Relaxed structures: Mg2CdAsCl3

In Mg2CdAsCl3, every As atom was replaced by P, Sb or Bi. Each began in the structure of Mg2CdAsCl3, and the atoms and the lattice relaxed within its symmetry.

Mg2CdAsCl3 (P4/mmm), relaxed in PBE (VASP):
{"group": "P4/mmm", "cell": {"a": 5.495, "c": 5.303}, "sites": [["As", "1c", 0.5, 0.5, 0], ["Cd", "1d", 0.5, 0.5, 0.5], ["Cl", "1a", 0, 0, 0], ["Cl", "2e", 0, 0.5, 0.5], ["Mg", "2f", 0, 0.5, 0]]}

Mg2CdSbCl3 (P4/mmm), held on the lattice of Mg2CdAsCl3, relaxed in PBE (VASP):
{"group": "P4/mmm", "cell": {"a": 5.495, "c": 5.302}, "sites": [["Cd", "1d", 0.5, 0.5, 0.5], ["Cl", "1a", 0, 0, 0], ["Cl", "2e", 0, 0.5, 0.5], ["Mg", "2f", 0, 0.5, 0], ["Sb", "1c", 0.5, 0.5, 0]]}
